Relaxed structures from a DFT study of the asymmetric 103° grain boundary (1 3 -3)/(2 0 -3) in C54 TiSi2

They can include metastable forms and reference structures, such as a clean host or a free molecule. Learned potentials proposed many of the starting structures, and made any amorphous part.

A form of the boundary (144 Si and 72 Ti atoms), relaxed in r2SCAN:
216
Lattice="8.2835 0 0.0017 4.0495 11.0759 -0.0105 -1.4927 -0.3718 33.1236" pbc="T T T"
Ti 2.076 0.781 0.699
Si 4.131 2.594 0.676
Si 6.192 4.491 0.706
Ti 8.245 6.324 0.684
Si 10.298 8.146 0.668
Si 4.067 10.036 0.711
Ti 8.278 3.113 1.136
Si 2.051 4.931 1.106
Ti 6.158 8.665 1.129
Si 8.218 10.491 1.113
Si 6.221 1.295 1.155
Si 4.101 6.845 1.159
Si 8.311 0.951 2.495
Ti 4.154 4.677 2.519
Si 6.209 6.509 2.474
Si 8.261 8.415 2.512
Ti 10.302 10.236 2.538
Si 2.091 2.842 2.552
Si 6.235 3.293 2.923
Si 4.119 8.863 2.927
Ti 4.174 1.463 2.965
Si 8.288 5.194 2.963
Ti 10.347 7.025 2.952
Si 6.173 10.751 2.987
Ti 8.326 3.029 4.339
Si 2.116 4.833 4.258
Si 4.183 6.776 4.317
Ti 6.216 8.61 4.344
Si 6.257 1.235 4.368
Si 8.237 10.419 4.385
Ti 6.244 5.369 4.74
Si 8.314 7.246 4.698
Si 2.14 1.596 4.812
Si 4.197 3.526 4.811
Si 10.367 9.118 4.819
Ti 4.124 10.926 4.803
Si 6.283 3.234 6.145
Si 8.368 5.177 6.057
Ti 10.437 6.93 6.08
Si 4.178 8.802 6.198
Si 6.157 10.596 6.34
Ti 4.181 1.401 6.377
Ti 2.149 3.723 6.543
Si 4.276 5.624 6.541
Si 6.22 7.426 6.511
Si 6.322 0.02 6.586
Si 8.303 1.867 6.599
Ti 8.321 9.248 6.66
Si 8.637 6.91 7.786
Si 4.239 3.605 7.888
Si 1.984 1.655 8.024
Ti 6.367 5.362 8.046
Si 10.48 8.764 7.981
Si 8.504 3.888 8.09
Ti 4.071 10.83 8.125
Si 2.36 5.76 8.303
Ti 6.352 2.164 8.496
Ti 4.314 7.624 8.465
Si 6.905 7.957 8.81
Si 9.317 10.654 8.794
Ti 6.71 10.426 8.917
Si 3.901 1.647 9.442
Si 0.236 1.647 9.917
Ti 2.232 3.796 9.882
Si 5.043 3.956 10.032
Si 7.551 3.965 10.133
Ti 8.481 6.286 10.316
Si 5.642 6.311 10.378
Si 3.039 6.317 10.47
Si 4.958 8.834 10.642
Ti 10.56 8.779 10.698
Si 7.869 8.732 10.88
Si 1.807 -0.092 11.302
Ti 4.539 0.04 11.274
Si 7.217 0.018 11.305
Si 3.664 2.402 11.787
Ti 6.432 2.416 11.767
Si 1.154 2.417 11.901
Si 1.556 4.816 12.191
Ti 4.359 4.828 12.24
Si 7.148 4.824 12.33
Ti 6.419 7.219 12.645
Si 9.224 7.189 12.629
Si 3.646 7.23 12.702
Ti 4.411 9.597 13.071
Si 7.201 9.574 13.139
Si 9.891 9.553 13.087
Ti 2.36 0.875 13.582
Si 5.163 0.871 13.603
Si 7.838 0.878 13.596
Si 3.06 3.283 14.077
Si 5.732 3.276 14.061
Ti 8.536 3.292 14.06
Ti 2.3 5.679 14.487
Si 5.104 5.68 14.511
Si 7.81 5.685 14.542
Ti 8.539 8.067 14.945
Si 3.033 8.064 14.963
Si 5.739 8.056 14.953
Si 5.065 10.433 15.414
Si 7.761 10.436 15.428
Ti 10.546 10.437 15.412
Si 1.617 1.752 15.875
Ti 4.423 1.757 15.876
Si 7.212 1.75 15.883
Si 0.975 4.143 16.342
Si 3.671 4.139 16.338
Ti 6.46 4.137 16.337
Ti 4.387 6.533 16.786
Si 7.176 6.532 16.786
Si 9.872 6.528 16.782
Si 3.635 8.92 17.241
Ti 6.424 8.913 17.247
Si 9.23 8.918 17.249
Ti 0.301 0.233 17.712
Si 3.086 0.235 17.696
Si 5.782 0.238 17.71
Ti 2.308 2.604 18.179
Si 5.108 2.615 18.171
Si 7.814 2.606 18.16
Si 3.037 4.985 18.581
Si 5.743 4.991 18.613
Ti 8.547 4.992 18.637
Si 7.787 7.387 19.046
Ti 2.311 7.379 19.063
Si 5.115 7.394 19.062
Si 3.009 9.793 19.527
Si 5.684 9.799 19.52
Ti 8.487 9.795 19.542
Si 0.956 1.118 20.036
Si 3.646 1.097 19.985
Ti 6.436 1.073 20.053
Si 7.201 3.44 20.422
Si 1.623 3.482 20.495
Ti 4.428 3.451 20.479
Si 3.699 5.846 20.794
Ti 6.488 5.842 20.883
Si 9.291 5.855 20.933
Si 9.693 8.254 21.223
Si 7.183 8.269 21.336
Ti 4.415 8.255 21.356
Ti 6.308 10.63 21.849
Si 3.63 10.652 21.818
Si 9.04 10.762 21.821
Si 2.978 1.939 22.243
Ti 0.287 1.892 22.425
Si 5.889 1.836 22.482
Si 5.205 4.359 22.746
Si 7.808 4.354 22.653
Ti 2.366 4.385 22.807
Si 3.296 6.706 22.99
Si 5.804 6.714 23.092
Ti 8.615 6.875 23.242
Si 10.611 9.023 23.206
Si 6.946 9.023 23.682
Ti 4.137 0.244 24.207
Si 1.53 0.017 24.329
Si 3.942 2.714 24.314
Ti 4.495 8.507 24.627
Ti 6.533 3.046 24.659
Si 8.487 4.91 24.82
Ti 6.776 -0.16 24.999
Si 2.343 6.782 25.034
Si 0.367 1.906 25.142
Ti 4.48 5.309 25.077
Si 8.863 9.015 25.1
Si 6.608 7.065 25.236
Si 2.21 3.761 25.337
Ti 2.526 1.423 26.464
Si 2.544 8.803 26.524
Si 4.525 10.65 26.537
Si 4.627 3.245 26.613
Si 6.572 5.047 26.582
Ti 8.698 6.947 26.581
Ti 6.666 9.269 26.747
Si 4.69 0.074 26.783
Si 6.669 1.869 26.926
Ti 0.41 3.741 27.043
Si 4.564 7.436 26.978
Si 2.479 5.494 27.066
Ti 6.723 -0.255 28.32
Si 0.48 1.552 28.305
Si 6.65 7.144 28.312
Si 8.707 9.075 28.311
Si 2.533 3.424 28.426
Ti 4.603 5.301 28.383
Si 2.61 0.252 28.739
Ti 4.631 2.061 28.779
Si 6.664 3.895 28.806
Ti 2.521 7.641 28.785
Si 4.59 9.435 28.756
Si 8.731 5.838 28.865
Si 4.674 -0.081 30.136
Si 6.728 1.807 30.197
Ti 0.501 3.646 30.171
Si 2.559 5.476 30.16
Si 4.612 7.377 30.2
Ti 6.673 9.207 30.159
Ti 0.545 0.434 30.585
Si 2.586 2.256 30.612
Si 4.638 4.161 30.649
Ti 6.693 5.994 30.604
Si 8.756 7.828 30.571
Si 2.536 9.719 30.629
Si 2.629 0.18 32.011
Ti 4.69 2.006 31.994
Si 6.746 3.825 31.965
Si 8.796 5.74 32.017
Ti 2.569 7.558 31.988
Si 4.626 9.376 31.968
Si 6.78 0.634 32.413
Ti 2.602 4.347 32.44
Si 4.655 6.179 32.417
Si 6.716 8.076 32.448
Ti 8.771 9.89 32.425
Si 0.549 2.525 32.455

A form of the boundary (144 Si and 72 Ti atoms), relaxed in r2SCAN:
216
Lattice="8.2835 0 0.0033 4.0495 11.0759 -0.0026 -1.519 -0.6437 33.2375" pbc="T T T"
Si 2.074 0.225 0.202
Si 4.127 2.114 0.243
Ti 6.183 3.938 0.224
Si 8.241 5.766 0.201
Si 10.294 7.666 0.246
Ti 4.066 9.479 0.219
Si 6.224 1.776 1.577
Si 8.288 3.673 1.615
Ti 2.057 5.501 1.6
Si 4.109 7.329 1.578
Si 6.162 9.225 1.626
Ti 8.216 11.043 1.614
Ti 2.087 2.289 2.047
Si 4.141 4.116 2.018
Ti 8.252 7.847 2.045
Si 10.311 9.671 2.016
Si 8.314 0.483 2.072
Si 6.2 6.017 2.063
Si 2.122 0.138 3.434
Si 4.182 2.037 3.449
Ti 6.242 3.849 3.421
Si 8.304 5.683 3.389
Si 10.355 7.587 3.433
Ti 4.12 9.413 3.447
Si 8.342 2.486 3.834
Si 6.215 8.034 3.831
Ti 6.267 0.667 3.866
Si 2.097 4.377 3.887
Ti 4.154 6.205 3.855
Si 8.273 9.931 3.893
Si 4.202 4.039 5.178
Si 6.264 5.908 5.207
Ti 8.318 7.771 5.249
Si 10.384 9.589 5.231
Si 0.071 0.447 5.29
Ti 2.127 2.23 5.317
Si 4.246 0.846 5.69
Si 6.294 2.748 5.737
Ti 8.344 4.548 5.663
Si 2.137 6.407 5.651
Si 4.171 8.295 5.745
Ti 6.233 10.091 5.76
Si 6.273 7.725 6.926
Si 2.148 4.401 7.045
Ti 4.246 6.123 7.031
Si 8.476 9.816 7.008
Si 8.385 2.447 7.082
Ti 6.3 0.605 7.242
Ti 4.241 2.97 7.448
Si 8.402 6.571 7.43
Si 4.167 10.223 7.392
Si 6.363 4.837 7.511
Ti 10.464 8.396 7.518
Si 2.081 1.094 7.659
Si 6.552 9.58 8.39
Si 6.308 2.788 8.834
Si 4.336 0.911 8.884
Ti 8.432 4.523 8.983
Si 2.341 3.225 9.109
Si 4.342 4.91 9.241
Ti 8.372 1.383 9.422
Ti 6.309 6.994 9.438
Si 3.511 7.101 9.359
Si 11.142 10.002 9.42
Si 9.32 7.002 9.538
Ti 8.683 9.548 9.848
Si 5.03 9.612 10.132
Ti 2.443 0.671 10.439
Si 6.02 0.841 10.538
Ti 4.351 2.968 10.845
Si 7.203 3.14 10.979
Si 1.497 2.959 11.159
Ti 2.331 5.426 11.232
Si 7.77 5.505 11.272
Si 5.185 5.421 11.402
Si 7.133 7.893 11.709
Ti 4.372 7.822 11.81
Si 9.865 7.858 11.803
Si 7.837 10.213 12.197
Ti 10.658 10.204 12.246
Si 5.147 10.264 12.363
Ti 0.188 1.527 12.723
Si 3.093 1.499 12.75
Si 5.709 1.516 12.813
Si 3.657 3.908 13.162
Ti 6.454 3.938 13.201
Si 9.204 3.937 13.267
Si 3.008 6.286 13.59
Ti 8.49 6.335 13.592
Si 5.702 6.324 13.667
Si 3.647 8.669 14.099
Ti 6.462 8.71 14.067
Si 9.253 8.697 14.086
Si 1.639 0.005 14.617
Ti 4.42 -0.006 14.556
Si 7.225 -0.012 14.57
Ti 2.339 2.404 15.016
Si 7.816 2.391 15.033
Si 5.115 2.396 15.058
Si 1.595 4.783 15.497
Ti 4.36 4.779 15.463
Si 7.165 4.785 15.486
Ti 2.312 7.161 15.913
Si 5.093 7.166 15.925
Si 7.799 7.165 15.916
Si 7.135 9.547 16.388
Si 9.833 9.539 16.379
Ti 4.336 9.553 16.394
Ti 6.491 0.866 16.844
Si 0.994 0.88 16.858
Si 3.692 0.873 16.85
Si 3.028 3.255 17.322
Si 5.734 3.253 17.313
Ti 8.516 3.258 17.325
Si 9.232 5.637 17.741
Si 3.662 5.634 17.752
Ti 6.468 5.64 17.774
Si 3.012 8.029 18.205
Si 5.712 8.023 18.18
Ti 8.488 8.015 18.222
Si 9.189 10.414 18.621
Si 3.602 10.431 18.668
Ti 6.408 10.425 18.682
Si 7.181 1.75 19.139
Si 1.575 1.722 19.152
Ti 4.365 1.709 19.171
Ti 2.338 4.085 19.646
Si 5.125 4.095 19.571
Si 7.819 4.134 19.648
Si 1.624 6.482 19.971
Ti 4.374 6.482 20.037
Si 7.17 6.511 20.076
Si 5.118 8.903 20.425
Si 7.735 8.921 20.488
Ti 10.639 8.892 20.515
Si 5.68 0.156 20.875
Ti 0.169 0.216 20.992
Si 2.991 0.206 21.041
Si 0.962 2.562 21.435
Ti 6.455 2.598 21.428
Si 3.694 2.527 21.529
Si 5.643 4.998 21.836
Si 3.057 4.914 21.966
Ti 8.497 4.994 22.006
Si 9.331 7.46 22.079
Si 3.625 7.28 22.259
Ti 6.476 7.451 22.392
Si 4.808 9.578 22.699
Ti 8.385 9.748 22.799
Si 5.798 0.807 23.106
Ti 2.144 0.872 23.39
Si 1.507 3.417 23.7
Si -0.314 0.418 23.818
Ti 4.518 3.426 23.8
Ti 2.456 9.037 23.816
Si 7.317 3.318 23.879
Si 6.486 5.509 23.997
Si 8.486 7.194 24.129
Ti 2.396 5.897 24.255
Si 4.52 7.631 24.404
Si 6.491 9.509 24.354
Si 4.276 0.839 24.848
Si 8.746 9.326 25.579
Ti 0.364 2.023 25.72
Si 4.464 5.582 25.727
Si 6.66 0.196 25.846
Si 2.425 3.849 25.808
Ti 6.587 7.45 25.79
Ti 4.527 9.814 25.996
Si 2.351 0.604 26.23
Ti 6.581 4.296 26.207
Si 8.679 6.018 26.193
Si 2.442 7.972 26.156
Si 4.554 2.695 26.312
Ti 4.595 0.328 27.478
Si 6.656 2.125 27.492
Si 4.533 7.672 27.501
Si 6.581 9.573 27.548
Si 0.407 4.012 27.584
Ti 2.483 5.871 27.575
Ti 8.7 8.19 27.921
Si 10.756 9.972 27.948
Si 0.444 0.83 28.007
Ti 2.509 2.648 27.989
Si 4.563 4.511 28.031
Si 6.625 6.381 28.06
Si 2.554 0.488 29.344
Si 4.612 2.385 29.407
Ti 6.673 4.215 29.383
Si 8.73 6.043 29.351
Si 2.485 7.934 29.404
Ti 4.561 9.752 29.372
Ti 6.708 1.007 29.791
Si 0.472 2.833 29.805
Si 2.523 4.736 29.849
Ti 4.585 6.57 29.817
Si 6.646 8.382 29.789
Si 8.705 10.282 29.804
Si 0.517 0.748 31.222
Ti 2.575 2.573 31.193
Si 4.628 4.402 31.175
Si 6.686 6.304 31.22
Ti 8.741 8.13 31.191
Si 2.513 9.937 31.166
Si 4.665 1.195 31.612
Ti 8.77 4.918 31.638
Si 2.54 6.746 31.623
Ti 6.66 10.452 31.622
Si 6.718 3.091 31.66
Si 4.604 8.644 31.661
Ti 6.762 0.941 33.019
Si 0.534 2.754 32.992
Si 2.586 4.653 33.037
Ti 4.644 6.481 33.014
Si 6.7 8.306 32.995
Si 8.753 10.194 33.036

A form of the boundary (144 Si and 72 Ti atoms), relaxed in r2SCAN:
216
Lattice="8.2835 0 0.0034 4.0495 11.0759 -0.0047 -1.491 -0.4821 33.232" pbc="T T T"
Si 2.075 0.226 0.2
Si 4.128 2.112 0.246
Ti 6.183 3.935 0.226
Si 8.24 5.766 0.2
Si 10.292 7.667 0.247
Ti 4.065 9.479 0.215
Si 6.224 1.772 1.582
Si 8.289 3.67 1.615
Ti 2.059 5.501 1.598
Si 4.107 7.333 1.577
Si 6.16 9.228 1.616
Ti 8.216 11.044 1.616
Ti 2.087 2.285 2.046
Si 4.141 4.111 2.016
Ti 8.25 7.852 2.044
Si 10.311 9.667 2.018
Si 8.313 0.478 2.076
Si 6.196 6.02 2.06
Si 2.12 0.137 3.436
Ti 6.242 3.848 3.42
Si 8.307 5.681 3.369
Si 10.353 7.585 3.44
Si 4.179 2.033 3.456
Ti 4.115 9.412 3.457
Si 8.344 2.475 3.831
Ti 4.147 6.202 3.845
Si 6.217 8.063 3.822
Ti 6.267 0.663 3.876
Si 2.1 4.368 3.879
Si 8.273 9.938 3.9
Si 4.202 4.042 5.174
Si 6.273 5.967 5.161
Ti 8.319 7.771 5.24
Si 10.384 9.577 5.243
Si 0.065 0.443 5.312
Ti 2.125 2.221 5.341
Ti 8.34 4.548 5.636
Si 4.238 0.849 5.714
Si 6.287 2.708 5.725
Si 2.143 6.392 5.668
Si 4.171 8.27 5.762
Ti 6.224 10.105 5.76
Si 6.274 7.744 6.931
Si 2.104 4.324 6.976
Si 8.468 9.803 7.005
Si 8.379 2.451 7.128
Ti 4.26 6.079 7.072
Ti 6.288 0.585 7.245
Si 6.436 4.722 7.253
Si 8.405 6.601 7.432
Si 4.138 10.194 7.405
Ti 4.252 3.04 7.48
Ti 10.464 8.381 7.536
Si 2.061 1.196 7.74
Si 6.513 9.665 8.361
Si 4.299 0.956 8.837
Si 6.331 2.7 8.866
Ti 8.4 4.571 8.989
Si 2.824 4.517 9.144
Si 5.229 4.861 9.217
Si 3.527 6.963 9.386
Si 11.111 9.984 9.448
Ti 8.326 1.314 9.479
Ti 6.329 7.131 9.464
Si 9.264 7.083 9.567
Ti 8.637 9.607 9.839
Si 5.024 9.657 10.139
Ti 2.457 0.694 10.447
Si 5.902 0.861 10.55
Si 1.572 3.032 10.816
Ti 4.356 3.069 10.817
Si 7.283 3.175 11.002
Ti 2.264 5.543 11.341
Si 7.752 5.569 11.295
Si 5.08 5.503 11.49
Si 7.133 7.965 11.736
Ti 4.356 7.891 11.813
Si 9.849 7.962 11.818
Si 7.847 10.283 12.214
Ti 10.687 10.291 12.233
Si 5.161 10.331 12.366
Ti 0.238 1.604 12.699
Si 3.076 1.592 12.729
Si 5.736 1.598 12.809
Si 0.976 3.99 13.138
Si 3.653 3.976 13.167
Ti 6.469 4.015 13.196
Si 3.024 6.373 13.637
Ti 8.507 6.401 13.599
Si 5.737 6.403 13.691
Si 3.663 8.754 14.105
Ti 6.474 8.788 14.081
Si 9.257 8.774 14.096
Si 1.657 0.084 14.611
Ti 4.433 0.074 14.555
Si 7.242 0.074 14.561
Ti 2.349 2.481 15.005
Si 5.122 2.477 15.042
Si 7.845 2.473 15.004
Si 1.574 4.859 15.468
Ti 4.372 4.855 15.465
Si 7.189 4.857 15.478
Ti 2.32 7.244 15.93
Si 5.101 7.243 15.938
Si 7.816 7.237 15.924
Ti 4.349 9.63 16.395
Si 7.154 9.625 16.391
Si 9.852 9.622 16.378
Si 3.701 0.95 16.842
Ti 6.507 0.945 16.837
Si 1.004 0.953 16.854
Si 3.039 3.338 17.309
Si 5.754 3.332 17.294
Ti 8.535 3.331 17.303
Si 3.667 5.718 17.754
Ti 6.484 5.72 17.768
Si 9.281 5.715 17.765
Si 3.011 8.102 18.228
Si 5.734 8.098 18.19
Ti 8.506 8.094 18.227
Si 9.198 10.491 18.622
Si 3.614 10.501 18.671
Ti 6.423 10.501 18.677
Si 1.599 1.801 19.136
Si 7.193 1.821 19.127
Ti 4.381 1.787 19.151
Si 5.119 4.171 19.542
Ti 2.349 4.174 19.633
Si 7.832 4.201 19.595
Ti 4.386 6.559 20.037
Si 7.203 6.598 20.065
Si 9.88 6.585 20.095
Si 5.12 8.977 20.424
Si 7.78 8.983 20.503
Ti 10.617 8.971 20.533
Si 5.695 0.244 20.867
Ti 0.168 0.284 20.999
Si 3.008 0.292 21.019
Si 1.007 2.612 21.415
Ti 6.499 2.684 21.419
Si 3.723 2.61 21.496
Si 5.776 5.072 21.743
Si 3.104 5.006 21.937
Ti 8.592 5.032 21.892
Si 3.573 7.399 22.231
Ti 6.499 7.506 22.415
Si 9.284 7.543 22.416
Si 4.953 9.714 22.682
Ti 8.399 9.881 22.785
Si 5.832 0.918 23.094
Ti 2.219 0.968 23.394
Si 1.591 3.492 23.666
Si -0.255 0.591 23.784
Ti 4.526 3.444 23.768
Si 7.329 3.612 23.846
Ti 2.529 9.261 23.753
Si 5.627 5.714 24.016
Si 8.031 6.058 24.088
Ti 2.455 6.003 24.243
Si 4.524 7.875 24.367
Si 6.556 9.618 24.396
Si 4.343 0.909 24.872
Si 8.794 9.379 25.492
Ti 0.392 2.194 25.697
Si 6.718 0.381 25.827
Si 2.451 3.974 25.8
Ti 6.604 7.535 25.753
Si 4.419 5.852 25.98
Ti 4.567 9.99 25.987
Si 2.477 8.124 26.104
Si 2.388 0.772 26.227
Ti 6.596 4.496 26.16
Si 4.582 2.831 26.301
Si 8.752 6.251 26.256
Ti 4.632 0.47 27.473
Si 6.685 2.305 27.47
Si 4.568 7.866 27.507
Si 6.618 9.726 27.519
Si 8.713 4.183 27.564
Ti 2.516 6.027 27.596
Ti 8.731 8.354 27.891
Si 10.79 10.132 27.92
Si 0.472 0.998 27.99
Ti 2.537 2.803 27.992
Si 4.582 4.608 28.072
Si 6.654 6.533 28.058
Si 2.582 0.637 29.332
Si 4.639 2.511 29.411
Ti 6.708 4.373 29.387
Si 8.756 6.207 29.353
Si 2.511 8.1 29.401
Ti 4.589 9.911 29.356
Ti 6.741 1.163 29.775
Si 0.503 2.99 29.793
Ti 4.613 6.727 29.813
Si 6.677 8.542 29.776
Si 8.736 10.438 29.796
Si 2.549 4.894 29.864
Si 0.545 0.907 31.214
Ti 2.606 2.723 31.188
Si 4.66 4.555 31.172
Si 6.714 6.464 31.217
Ti 8.769 8.289 31.187
Si 2.542 10.096 31.156
Si 4.696 1.347 31.616
Ti 8.797 5.074 31.634
Si 2.567 6.904 31.618
Ti 6.69 10.607 31.612
Si 6.749 3.242 31.655
Si 4.631 8.802 31.651
Ti 6.791 1.095 33.017
Si 0.563 2.908 32.986
Si 2.616 4.809 33.033
Ti 4.672 6.64 33.006
Si 6.728 8.462 32.986
Si 8.781 10.349 33.032

A form of the boundary (144 Si and 72 Ti atoms), relaxed in r2SCAN:
216
Lattice="8.2835 0 0.0029 4.0495 11.0759 -0.0019 -1.4899 -0.6274 33.2423" pbc="T T T"
Si 2.074 0.224 0.201
Si 4.128 2.113 0.242
Ti 6.183 3.936 0.226
Si 8.24 5.765 0.202
Si 10.294 7.665 0.245
Ti 4.066 9.479 0.218
Si 6.223 1.775 1.58
Si 8.288 3.673 1.618
Ti 2.057 5.502 1.601
Si 4.11 7.328 1.577
Si 6.161 9.223 1.627
Ti 8.216 11.043 1.612
Ti 2.087 2.289 2.046
Si 4.14 4.117 2.017
Ti 8.252 7.846 2.046
Si 10.312 9.671 2.017
Si 8.314 0.483 2.076
Si 6.2 6.017 2.06
Si 2.124 0.138 3.432
Si 4.182 2.04 3.444
Ti 6.242 3.855 3.418
Si 8.301 5.682 3.389
Si 10.356 7.585 3.433
Ti 4.12 9.41 3.446
Si 8.34 2.483 3.836
Si 6.213 8.028 3.834
Ti 6.269 0.666 3.872
Si 2.094 4.376 3.885
Ti 4.155 6.203 3.854
Si 8.273 9.922 3.891
Si 4.198 4.038 5.176
Si 6.261 5.906 5.217
Ti 8.316 7.764 5.246
Si 10.382 9.582 5.232
Si 0.079 0.442 5.302
Ti 2.127 2.234 5.317
Si 4.234 0.844 5.67
Si 6.294 2.765 5.724
Ti 8.344 4.552 5.668
Si 2.14 6.417 5.662
Si 4.168 8.291 5.748
Ti 6.231 10.089 5.754
Si 6.275 7.724 6.933
Si 2.148 4.405 7.045
Ti 4.252 6.117 7.034
Si 8.451 9.782 7.007
Ti 6.333 0.612 7.147
Si 8.368 2.452 7.092
Ti 4.235 2.97 7.449
Si 8.401 6.575 7.44
Si 4.148 10.176 7.413
Si 6.36 4.792 7.542
Ti 10.468 8.408 7.534
Si 2.074 1.108 7.654
Si 6.473 9.599 8.412
Si 4.36 0.788 8.683
Si 6.283 2.712 8.878
Ti 8.443 4.525 8.982
Si 2.346 3.243 9.114
Si 4.353 4.924 9.238
Ti 8.374 1.382 9.444
Ti 6.33 6.969 9.434
Si 3.523 7.112 9.381
Si 10.904 10.328 9.388
Si 9.346 6.984 9.54
Ti 8.585 9.448 9.853
Si 4.785 9.692 10.083
Ti 2.492 0.688 10.402
Si 5.083 0.626 10.911
Ti 4.328 3.018 10.86
Si 7.177 3.04 11.015
Si 1.479 2.971 11.145
Ti 2.347 5.425 11.236
Si 7.771 5.442 11.275
Si 5.192 5.437 11.405
Si 7.154 7.844 11.701
Ti 4.395 7.831 11.815
Si 9.882 7.872 11.792
Si 7.734 10.151 12.244
Ti 10.7 10.239 12.196
Si 5.174 10.274 12.328
Ti 0.256 1.537 12.757
Si 3.088 1.514 12.759
Si 5.899 1.543 12.891
Si 3.666 3.919 13.172
Ti 6.467 3.961 13.209
Si 0.947 3.952 13.266
Si 3.017 6.302 13.589
Ti 8.5 6.344 13.588
Si 5.704 6.334 13.671
Si 3.661 8.683 14.092
Ti 6.456 8.708 14.078
Si 9.262 8.708 14.075
Si 1.64 0.011 14.619
Ti 4.43 0.006 14.556
Si 7.254 -0.015 14.575
Ti 2.35 2.411 15.025
Si 7.839 2.407 15.045
Si 5.111 2.406 15.065
Si 1.606 4.792 15.501
Ti 4.376 4.789 15.467
Si 7.184 4.798 15.49
Ti 2.324 7.173 15.908
Si 5.105 7.174 15.931
Si 7.815 7.176 15.914
Ti 4.348 9.561 16.392
Si 7.151 9.564 16.389
Si 9.837 9.553 16.368
Si 1.017 0.886 16.875
Si 3.703 0.875 16.854
Ti 6.507 0.878 16.85
Si 3.04 3.263 17.329
Si 5.75 3.264 17.311
Ti 8.531 3.265 17.335
Si 9.249 5.646 17.742
Si 3.671 5.64 17.753
Ti 6.479 5.649 17.776
Si 3.016 8.031 18.198
Si 5.744 8.033 18.178
Ti 8.505 8.028 18.218
Si 9.215 10.428 18.624
Ti 6.425 10.433 18.687
Si 3.6 10.454 18.667
Si 1.593 1.73 19.167
Ti 4.399 1.731 19.165
Si 7.194 1.755 19.15
Si 5.151 4.105 19.571
Ti 2.355 4.095 19.654
Si 7.838 4.137 19.654
Si 1.625 6.486 19.973
Ti 4.388 6.477 20.033
Si 7.189 6.519 20.07
Si 4.956 8.895 20.352
Si 7.767 8.924 20.484
Ti 10.599 8.901 20.485
Si 5.681 0.164 20.914
Ti 0.155 0.199 21.047
Si 3.121 0.287 20.998
Ti 6.46 2.608 21.428
Si 0.973 2.566 21.45
Si 3.701 2.594 21.541
Si 5.663 5.001 21.837
Si 3.084 4.996 21.967
Ti 8.508 5.014 22.007
Si 9.376 7.467 22.098
Si 3.678 7.399 22.228
Si 5.772 9.813 22.332
Ti 6.527 7.42 22.383
Ti 8.363 9.75 22.841
Si 6.07 0.747 23.159
Ti 2.27 0.99 23.39
Si 1.509 3.454 23.703
Ti 4.525 3.469 23.809
Ti 2.48 9.056 23.798
Si -0.049 0.11 23.855
Si 7.332 3.326 23.861
Si 6.502 5.515 24.005
Si 8.509 7.195 24.129
Ti 2.412 5.913 24.26
Si 4.572 7.727 24.365
Si 6.495 9.65 24.559
Si 4.382 0.84 24.831
Si 8.781 9.33 25.588
Ti 0.387 2.03 25.709
Si 4.495 5.646 25.701
Si 6.707 0.263 25.829
Si 2.454 3.864 25.802
Ti 6.62 7.468 25.793
Ti 4.522 9.826 26.096
Si 2.404 0.656 26.235
Ti 6.603 4.321 26.208
Si 8.707 6.033 26.197
Si 2.487 7.986 26.151
Si 4.58 2.714 26.309
Ti 4.624 0.349 27.488
Si 6.687 2.147 27.495
Si 4.561 7.673 27.519
Si 0.431 4.021 27.578
Ti 2.511 5.886 27.574
Si 6.621 9.595 27.573
Ti 8.728 8.205 27.926
Si 10.776 9.996 27.941
Si 0.473 0.857 28.01
Ti 2.539 2.675 27.997
Si 4.594 4.533 28.025
Si 6.657 6.4 28.066
Si 2.582 0.516 29.352
Si 4.642 2.41 29.408
Ti 6.7 4.235 29.389
Si 8.761 6.062 29.358
Si 2.515 7.956 29.407
Ti 4.586 9.772 29.37
Ti 6.735 1.028 29.796
Si 0.498 2.854 29.81
Ti 4.613 6.583 29.825
Si 6.673 8.398 29.799
Si 8.731 10.3 29.811
Si 2.554 4.757 29.854
Si 0.543 0.767 31.225
Ti 2.602 2.593 31.197
Si 4.655 4.421 31.183
Si 6.715 6.321 31.226
Ti 8.768 8.15 31.197
Si 2.541 9.955 31.167
Si 4.694 1.216 31.616
Ti 8.798 4.936 31.641
Si 2.567 6.765 31.625
Ti 6.689 10.472 31.628
Si 6.745 3.11 31.666
Si 4.632 8.664 31.662
Ti 6.789 0.96 33.024
Si 0.561 2.774 32.997
Si 2.615 4.673 33.04
Ti 4.671 6.502 33.017
Si 6.727 8.325 33.001
Si 8.781 10.214 33.042
